Relaxed structures: P-421c Pd4S(100) on Pbam Ca2SnO4(010)

2 cells of Pd4S(100) on 3 of Ca2SnO4(010), with [001] along [100]; the film is strained by +2.6% and −4.5% in the plane and +1.5% along its normal. The learned potential PET-MAD placed the film on the substrate, for up to three pairs of terminations. DFT then relaxed up to 6 Å on each side of the interface, with the rest of the substrate held and the rest of the film rigid, and the same atoms of each slab alone.

The interface (24 Ca, 48 O, 40 Pd, 10 S and 12 Sn atoms), relaxed in r2SCAN+rVV10:
134
Lattice="0 5.7479 0 -9.8038 0 0 0 0 46.08" pbc="T T F"
O -6.536 1.084 7.033
O -3.268 1.084 7.033
O 0 1.084 7.033
Sn -8.171 5.712 7.644
Sn -4.903 5.712 7.644
Sn -1.635 5.712 7.644
O -6.536 4.421 8.012
O -3.268 4.421 8.012
O 0 4.421 8.012
Ca -6.536 2.467 9.214
Ca -3.268 2.467 9.214
Ca 0 2.467 9.214
O -8.171 0.795 9.469
O -4.904 0.795 9.469
O -1.635 0.795 9.469
O -8.172 3.655 10.481
O -4.904 3.655 10.481
O -1.636 3.655 10.481
Ca -6.537 5.342 10.666
Ca -3.269 5.342 10.666
Ca -0.001 5.342 10.666
O -6.536 1.569 11.913
O -3.268 1.569 11.913
O 0 1.569 11.913
Sn -8.17 2.874 12.354
Sn -4.902 2.874 12.354
Sn -1.634 2.874 12.354
O -6.536 4.179 12.83
O -3.268 4.179 12.83
O 0 4.179 12.83
Ca -6.536 0.403 14.113
Ca -3.268 0.403 14.113
Ca 0 0.403 14.113
O -8.17 2.088 14.225
O -4.902 2.088 14.225
O -1.634 2.088 14.225
O -8.17 4.962 15.324
O -4.902 4.962 15.324
O -1.634 4.962 15.324
Ca -6.536 3.277 15.436
Ca -3.268 3.277 15.436
Ca 0 3.277 15.436
O -6.536 1.305 16.719
O -3.268 1.305 16.719
O 0 1.305 16.719
Sn -8.17 0 17.195
Sn -4.902 0 17.195
Sn -1.634 0 17.195
O -6.536 4.443 17.67
O -3.268 4.443 17.67
O 0 4.443 17.67
Ca -6.536 2.471 18.953
Ca -3.268 2.471 18.953
Ca 0 2.471 18.953
O -8.17 0.786 19.065
O -4.902 0.786 19.065
O -1.634 0.786 19.065
O -1.633 3.659 20.14
O -8.168 3.662 20.156
O -4.904 3.662 20.158
Ca -9.802 5.344 20.26
Ca -3.27 5.345 20.263
Ca -6.535 5.351 20.277
O -9.796 1.578 21.544
O -3.276 1.577 21.546
O -6.535 1.583 21.557
Sn -8.159 2.887 22.026
Sn -4.91 2.888 22.03
Sn -1.636 2.87 21.999
O -6.536 4.205 22.493
O -3.257 4.183 22.478
O -0.009 4.182 22.479
Ca -0.014 0.421 23.748
Ca -6.534 0.444 23.806
Ca -3.25 0.419 23.761
O -8.161 2.139 23.912
O -4.91 2.138 23.915
O -1.633 2.104 23.88
Ca -0.014 3.421 24.93
O -8.196 5.065 24.947
O -4.862 5.055 24.933
Ca -3.258 3.414 24.959
O -1.632 5.001 24.965
Ca -6.536 3.466 25.104
Pd -8.784 0.262 26.742
Pd -4.441 0.227 26.78
Pd -1.705 4.864 27.121
Pd -9.048 3.449 27.637
Pd -1.798 1.942 27.672
Pd -4.179 3.388 27.678
Pd -6.679 1.772 27.797
Pd -6.59 4.606 27.802
S -9.566 1.421 28.486
S -4.601 1.403 28.65
Pd -3.255 5.396 29.375
Pd -8.374 5.463 29.538
Pd -0.832 3.92 29.799
Pd -8.147 2.549 30.078
Pd -3.162 2.483 30.11
Pd -5.548 3.749 30.154
Pd -5.89 0.832 30.479
Pd -0.929 0.967 30.462
S -7.285 4.528 31.341
S -2.358 4.519 31.341
Pd -8.56 0.724 32.118
Pd -3.653 0.672 32.088
Pd -9.002 3.624 32.511
Pd -4.1 3.624 32.511
Pd -6.555 2.529 32.729
Pd -1.653 2.529 32.729
Pd -6.153 5.399 33.156
Pd -1.251 5.399 33.156
S -9.777 1.532 33.874
S -4.875 1.532 33.874
Pd -8.437 5.422 34.709
Pd -3.535 5.422 34.709
Pd -8.199 2.549 35.141
Pd -3.297 2.549 35.141
Pd -5.744 3.798 35.357
Pd -0.842 3.798 35.357
Pd -5.984 0.932 35.736
Pd -1.082 0.932 35.736
S -7.548 4.378 36.626
S -2.646 4.378 36.626
Pd -8.662 0.589 37.364
Pd -3.76 0.589 37.364
Pd -9.258 3.434 37.774
Pd -4.357 3.434 37.774
Pd -6.8 2.491 37.989
Pd -1.898 2.491 37.989
Pd -6.218 5.418 38.185
Pd -1.316 5.418 38.185
S -5.033 1.52 39.043
S -0.131 1.52 39.043

The strained slab of P-421c Pd4S(100) alone (40 Pd and 10 S atoms), relaxed in r2SCAN+rVV10:
50
Lattice="0 5.7479 0 -9.8038 0 0 0 0 25.6" pbc="T T F"
Pd -8.132 0.725 6.685
Pd -3.23 0.725 6.685
Pd -8.717 3.796 7.423
Pd -3.815 3.795 7.424
Pd -5.786 5.612 7.641
Pd -0.884 5.612 7.641
Pd -6.335 2.755 7.673
Pd -1.433 2.756 7.673
S -9.372 1.665 8.238
S -4.47 1.664 8.238
Pd -8.027 5.64 9.324
Pd -3.125 5.64 9.324
Pd -8.044 2.711 9.912
Pd -3.142 2.711 9.912
Pd -5.474 4.197 10
Pd -0.573 4.197 10
Pd -5.677 1.316 10.21
Pd -0.775 1.316 10.21
S -7.319 4.537 11.231
S -2.418 4.536 11.232
Pd -8.581 0.702 11.942
Pd -3.679 0.702 11.942
Pd -9.03 3.608 12.379
Pd -4.128 3.608 12.379
Pd -6.583 2.512 12.597
Pd -1.681 2.512 12.597
Pd -6.181 5.382 13.024
Pd -1.279 5.382 13.024
S -4.903 1.516 13.743
S -0.001 1.516 13.743
Pd -8.465 5.405 14.577
Pd -3.563 5.405 14.577
Pd -8.227 2.532 15.01
Pd -3.325 2.532 15.01
Pd -5.772 3.781 15.226
Pd -0.87 3.781 15.226
Pd -6.012 0.915 15.605
Pd -1.11 0.915 15.605
S -7.576 4.361 16.494
S -2.674 4.361 16.494
Pd -8.691 0.573 17.232
Pd -3.789 0.573 17.232
Pd -9.287 3.418 17.642
Pd -4.385 3.418 17.642
Pd -6.828 2.474 17.857
Pd -1.926 2.474 17.857
Pd -6.246 5.402 18.054
Pd -1.344 5.402 18.054
S -5.061 1.504 18.912
S -0.159 1.504 18.912

The interface (24 Ca, 48 O, 40 Pd, 10 S and 12 Sn atoms), relaxed in r2SCAN+rVV10:
134
Lattice="0 5.7479 0 -9.8038 0 0 0 0 44.8" pbc="T T F"
O -8.17 0.706 6.744
O -4.902 0.706 6.744
O -1.634 0.706 6.744
Ca -6.535 2.175 6.747
Ca -3.267 2.175 6.747
Ca 0.001 2.175 6.747
O -8.17 3.589 7.723
O -4.902 3.589 7.723
O -1.634 3.589 7.723
Ca -6.535 5.294 7.872
Ca -3.267 5.294 7.872
Ca 0 5.294 7.872
O -6.537 1.556 9.192
O -3.269 1.556 9.192
O -0.001 1.556 9.192
Sn -8.17 2.86 9.628
Sn -4.902 2.86 9.628
Sn -1.634 2.86 9.628
O -6.536 4.165 10.102
O -3.268 4.165 10.102
O 0 4.165 10.102
Ca -6.536 0.403 11.385
Ca -3.268 0.403 11.385
Ca 0 0.403 11.385
O -8.17 2.088 11.497
O -4.902 2.088 11.497
O -1.634 2.088 11.497
O -8.17 4.962 12.596
O -4.902 4.962 12.596
O -1.634 4.962 12.596
Ca -6.536 3.277 12.708
Ca -3.268 3.277 12.708
Ca 0 3.277 12.708
O -6.536 1.305 13.991
O -3.268 1.305 13.991
O 0 1.305 13.991
Sn -8.17 0 14.466
Sn -4.902 0 14.466
Sn -1.634 0 14.466
O -6.536 4.443 14.942
O -3.268 4.443 14.942
O 0 4.443 14.942
Ca -6.536 2.471 16.225
Ca -3.268 2.471 16.225
Ca 0 2.471 16.225
O -8.17 0.786 16.337
O -4.902 0.786 16.337
O -1.634 0.786 16.337
O -8.17 3.66 17.436
O -4.902 3.66 17.436
O -1.634 3.66 17.436
Ca -6.536 5.345 17.548
Ca -3.268 5.345 17.548
Ca 0 5.345 17.548
O -6.536 1.569 18.831
O -3.268 1.569 18.831
O 0 1.569 18.831
Sn -8.17 2.874 19.307
Sn -4.902 2.874 19.307
Sn -1.634 2.874 19.307
O -9.801 4.176 19.785
O -6.541 4.175 19.779
O -3.268 4.177 19.761
Ca -6.534 0.405 21.028
Ca -3.267 0.39 21.048
Ca -0.007 0.409 21.055
O -8.169 2.091 21.173
O -4.903 2.089 21.174
O -1.636 2.093 21.179
O -4.903 4.977 22.231
Ca -9.8 3.299 22.349
Ca -6.537 3.301 22.331
O -8.167 5.012 22.264
O -1.646 4.963 22.265
Ca -3.276 3.247 22.44
O -3.282 1.228 23.611
O -9.791 1.262 23.612
O -6.508 1.32 23.698
Sn -4.891 0.001 24.11
Sn -1.672 5.736 24.14
Sn -8.17 5.711 24.173
O -6.516 4.398 24.422
O -3.298 4.435 24.536
O -0.029 4.381 24.487
Pd -0.555 2.283 25.458
Pd -6.204 2.502 25.542
Pd -8.244 0.948 26.585
Pd -3.051 1.462 26.606
Pd -5.689 0.197 26.712
Pd -3.56 4.311 26.723
Pd -8.34 3.929 26.839
Pd -0.92 5.483 26.776
S -1.604 3.23 27.178
S -6.113 3.724 27.41
Pd -4.884 2.099 28.491
Pd -0.032 2.089 28.452
Pd -2.259 0.53 29.083
Pd -7.145 0.585 29.141
Pd -9.611 4.881 29.148
Pd -4.773 4.894 29.122
Pd -2.433 3.449 29.311
Pd -7.322 3.407 29.389
S -8.971 1.022 30.365
S -4.024 0.989 30.393
Pd -5.303 2.936 31.118
Pd -0.43 2.942 31.087
Pd -5.76 0.102 31.529
Pd -0.858 0.102 31.529
Pd -8.214 4.755 31.747
Pd -3.312 4.755 31.747
Pd -7.812 1.877 32.174
Pd -2.91 1.877 32.174
S -6.534 3.758 32.892
S -1.633 3.758 32.892
Pd -5.194 1.9 33.727
Pd -0.292 1.9 33.727
Pd -4.957 4.775 34.16
Pd -0.055 4.775 34.16
Pd -7.403 0.276 34.375
Pd -2.502 0.276 34.375
Pd -7.644 3.158 34.755
Pd -2.742 3.158 34.755
S -9.207 0.856 35.644
S -4.306 0.856 35.644
Pd -5.42 2.815 36.382
Pd -0.518 2.815 36.382
Pd -6.016 5.66 36.792
Pd -1.114 5.66 36.792
Pd -8.46 4.717 37.007
Pd -3.558 4.717 37.007
Pd -7.877 1.896 37.204
Pd -2.976 1.896 37.204
S -6.692 3.747 38.061
S -1.791 3.747 38.061

The interface (24 Ca, 48 O, 40 Pd, 10 S and 12 Sn atoms), relaxed in r2SCAN+rVV10:
134
Lattice="0 5.7479 0 -9.8038 0 0 0 0 46.08" pbc="T T F"
O -8.172 3.879 7.026
O -4.905 3.879 7.026
O -1.637 3.879 7.026
Ca -6.538 5.237 7.263
Ca -3.27 5.237 7.263
Ca -0.002 5.237 7.263
O -6.536 1.515 8.332
O -3.268 1.515 8.332
O 0 1.515 8.332
Sn -8.17 2.851 8.762
Sn -4.902 2.851 8.762
Sn -1.634 2.851 8.762
O -6.537 4.139 9.342
O -3.268 4.139 9.342
O -0.001 4.139 9.342
Ca -9.803 0.41 10.583
Ca -6.535 0.41 10.583
Ca -3.267 0.41 10.583
O -8.17 2.075 10.644
O -4.902 2.075 10.644
O -1.634 2.075 10.644
O -8.171 4.96 11.761
O -4.903 4.96 11.761
O -1.635 4.96 11.761
Ca -6.536 3.277 11.857
Ca -3.268 3.277 11.857
Ca 0 3.277 11.857
O -6.536 1.305 13.14
O -3.268 1.305 13.14
O 0 1.305 13.14
Sn -8.17 0 13.616
Sn -4.902 0 13.616
Sn -1.634 0 13.616
O -6.536 4.443 14.091
O -3.268 4.443 14.091
O 0 4.443 14.091
Ca -6.536 2.471 15.374
Ca -3.268 2.471 15.374
Ca 0 2.471 15.374
O -8.17 0.786 15.486
O -4.902 0.786 15.486
O -1.634 0.786 15.486
O -8.17 3.66 16.585
O -4.902 3.66 16.585
O -1.634 3.66 16.585
Ca -6.536 5.345 16.697
Ca -3.268 5.345 16.697
Ca 0 5.345 16.697
O -6.536 1.569 17.981
O -3.268 1.569 17.981
O 0 1.569 17.981
Sn -8.17 2.874 18.456
Sn -4.902 2.874 18.456
Sn -1.634 2.874 18.456
O -6.536 4.179 18.931
O -3.268 4.179 18.931
O 0 4.179 18.931
Ca -6.534 0.412 20.229
Ca -3.269 0.396 20.213
Ca -0.001 0.412 20.227
O -8.169 2.094 20.316
O -4.898 2.089 20.319
O -1.638 2.088 20.318
O -8.168 4.979 21.424
O -4.893 4.957 21.424
O -1.644 4.957 21.418
Ca -9.801 3.294 21.49
Ca -6.538 3.296 21.486
Ca -3.267 3.262 21.539
O -6.526 1.298 22.77
O -3.27 1.272 22.825
O -0.008 1.298 22.763
Sn -8.174 0.019 23.307
Sn -4.892 5.721 23.302
Sn -1.638 5.725 23.293
O -9.792 4.434 23.705
O -6.55 4.438 23.715
O -3.264 4.372 23.746
Ca -6.535 2.493 24.867
Ca -0.008 2.512 24.904
O -4.933 0.935 25.085
O -1.593 0.953 25.062
O -8.174 1.062 25.058
Ca -3.27 2.427 25.085
Pd -5.646 5.626 26.782
Pd -1.179 5.66 26.846
Pd -8.306 1.141 27.248
Pd -5.848 2.481 27.64
Pd -0.997 2.547 27.657
Pd -8.441 4.045 27.674
Pd -3.389 1.285 27.808
Pd -3.498 4.136 27.807
S -6.409 4.482 28.518
S -1.443 4.498 28.69
Pd -0.111 0.543 29.416
Pd -5.204 0.466 29.535
Pd -7.442 2.032 29.845
Pd -9.779 3.445 30.11
Pd -4.963 3.383 30.09
Pd -2.376 2.198 30.16
Pd -7.57 4.989 30.483
Pd -2.728 5.118 30.501
S -4.11 1.393 31.345
S -8.986 1.402 31.359
Pd -5.388 5.202 32.127
Pd -0.485 5.243 32.102
Pd -5.828 2.299 32.523
Pd -0.926 2.299 32.523
Pd -8.282 3.394 32.741
Pd -3.381 3.394 32.741
Pd -7.88 0.524 33.168
Pd -2.978 0.524 33.168
S -6.603 4.391 33.886
S -1.701 4.391 33.886
Pd -5.262 0.501 34.721
Pd -0.36 0.501 34.721
Pd -5.025 3.374 35.153
Pd -0.123 3.374 35.153
Pd -7.472 2.125 35.369
Pd -2.57 2.125 35.369
Pd -7.712 4.991 35.748
Pd -2.81 4.991 35.748
S -9.276 1.545 36.638
S -4.374 1.545 36.638
Pd -5.488 5.334 37.376
Pd -0.586 5.334 37.376
Pd -6.084 2.489 37.786
Pd -1.183 2.489 37.786
Pd -8.528 3.432 38.001
Pd -3.626 3.432 38.001
Pd -7.946 0.505 38.197
Pd -3.044 0.505 38.197
S -6.761 4.402 39.055
S -1.859 4.402 39.055
